Relaxed structures: Fm-3m ScS(100) on Fm-3m Au(100)

5 cells of ScS(100) on 8 of Au(100), with [031] along [001]; the film is strained by −0.1% and −0.1% in the plane and +0.2% along its normal. The learned potential PET-MAD placed the film on the substrate, for up to three pairs of terminations. DFT then relaxed up to 6 Å on each side of the interface, with the rest of the substrate held and the rest of the film rigid, and the same atoms of each slab alone.

The interface (48 Au, 25 S and 25 Sc atoms), relaxed in r2SCAN+rVV10:
98
Lattice="5.8147 5.8147 0 -5.8147 5.8147 0 0 0 38.4" pbc="T T F"
Au -1.451 4.355 7.329
Au 1.456 4.355 7.329
Au -4.358 7.262 7.329
Au -1.451 7.262 7.329
Au 1.456 7.262 7.329
Au 4.364 7.262 7.329
Au -1.451 10.17 7.329
Au 1.456 10.17 7.329
Au 0.001 2.9 9.366
Au -2.906 5.807 9.366
Au 0.001 5.807 9.366
Au 2.908 5.807 9.366
Au -2.906 8.715 9.366
Au 0.001 8.715 9.366
Au 2.908 8.715 9.366
Au 0.001 11.622 9.366
Au -1.447 1.457 11.434
Au -4.354 4.364 11.434
Au -1.447 4.364 11.434
Au 1.46 4.364 11.434
Au -4.354 7.271 11.434
Au -1.447 7.271 11.434
Au 1.46 7.271 11.434
Au -1.447 10.179 11.434
Au -2.894 2.921 13.467
Au 0 2.905 13.467
Au -5.799 5.826 13.46
Au -2.91 5.815 13.46
Au -0.007 5.815 13.46
Au 2.928 5.826 13.46
Au -2.897 8.73 13.463
Au 0.005 8.725 13.463
Au -1.447 1.472 15.521
Au 1.438 1.473 15.493
Au -4.335 4.354 15.495
Au -1.449 4.359 15.522
Au 1.434 4.38 15.469
Au -1.471 7.259 15.469
Au 1.487 7.264 15.472
Au -1.422 10.197 15.468
Au 2.921 2.994 17.509
Au 0 8.646 17.521
Au -2.892 2.944 17.637
Au 0.001 2.889 17.636
Au -0.006 5.831 17.559
Au 2.927 5.811 17.561
Au -2.931 5.9 17.589
Au 0.027 11.56 17.584
Sc -3.871 7.591 19.766
Sc 0.984 9.907 19.761
Sc -1.442 2.937 20.068
Sc 3.196 5.236 20.235
Sc -0.265 6.454 20.222
S -0.281 0.575 20.492
S 0.882 4.099 20.512
S -2.604 5.296 20.491
S 2.049 7.589 20.512
S -1.445 8.751 20.463
S -1.443 2.937 22.972
Sc 0.884 4.103 23.048
S 3.211 5.266 22.991
S -0.282 6.423 22.989
S -3.768 7.59 22.992
Sc 2.046 7.585 23.048
Sc -1.443 8.752 23.03
S 0.882 9.913 22.992
Sc -0.276 0.605 23.053
Sc -2.61 5.268 23.053
S -0.28 0.611 25.642
Sc -1.443 2.937 25.642
S 0.883 4.1 25.642
S -2.606 5.263 25.642
Sc 3.209 5.263 25.642
Sc -0.28 6.426 25.642
Sc -3.769 7.588 25.642
S 2.046 7.588 25.642
S -1.443 8.751 25.642
Sc 0.883 9.914 25.642
S -1.445 2.931 28.186
S 3.207 5.257 28.186
S -0.282 6.42 28.186
S -3.771 7.583 28.186
S 0.881 9.909 28.186
Sc -0.281 0.606 28.269
Sc 0.882 4.095 28.269
Sc -2.607 5.258 28.269
Sc 2.045 7.584 28.269
Sc -1.444 8.747 28.269
Sc -1.446 2.931 30.648
Sc 3.206 5.257 30.648
Sc -0.283 6.42 30.648
Sc -3.772 7.583 30.648
Sc 0.88 9.909 30.648
S -0.283 0.605 30.954
S 0.88 4.094 30.954
S -2.608 5.257 30.954
S 2.043 7.583 30.954
S -1.446 8.746 30.954

The strained slab of Fm-3m ScS(100) alone (25 S and 25 Sc atoms), relaxed in r2SCAN+rVV10:
50
Lattice="5.8147 5.8147 0 -5.8147 5.8147 0 0 0 24" pbc="T T F"
S -0.28 0.61 6.645
S 0.882 4.098 6.645
S -2.606 5.261 6.645
S 2.046 7.587 6.645
S -1.443 8.75 6.645
Sc -1.443 2.936 6.979
Sc 3.208 5.261 6.979
Sc -0.281 6.424 6.979
Sc -3.769 7.587 6.979
Sc 0.882 9.913 6.979
Sc -0.279 0.611 9.321
Sc 0.883 4.1 9.321
Sc -2.605 5.263 9.321
Sc 2.046 7.588 9.321
Sc -1.443 8.751 9.321
S -1.442 2.937 9.448
S 3.209 5.263 9.448
S -0.279 6.426 9.448
S -3.768 7.589 9.448
S 0.884 9.914 9.448
S -0.279 0.614 12.004
Sc -1.442 2.94 12.004
S 0.884 4.103 12.004
S -2.605 5.266 12.004
Sc 3.21 5.266 12.004
Sc -0.279 6.429 12.004
Sc -3.768 7.592 12.004
S 2.047 7.592 12.004
S -1.442 8.755 12.004
Sc 0.884 9.918 12.004
S -1.444 2.935 14.548
S 3.208 5.261 14.548
S -0.281 6.423 14.548
S -3.77 7.587 14.548
S 0.882 9.912 14.548
Sc -0.279 0.61 14.631
Sc 0.884 4.098 14.631
Sc -2.605 5.261 14.631
Sc 2.047 7.587 14.631
Sc -1.442 8.75 14.631
Sc -1.444 2.935 17.011
Sc 3.208 5.261 17.011
Sc -0.281 6.423 17.011
Sc -3.77 7.586 17.011
Sc 0.882 9.912 17.011
S -0.281 0.608 17.316
S 0.882 4.097 17.316
S -2.607 5.26 17.316
S 2.045 7.586 17.316
S -1.444 8.749 17.316
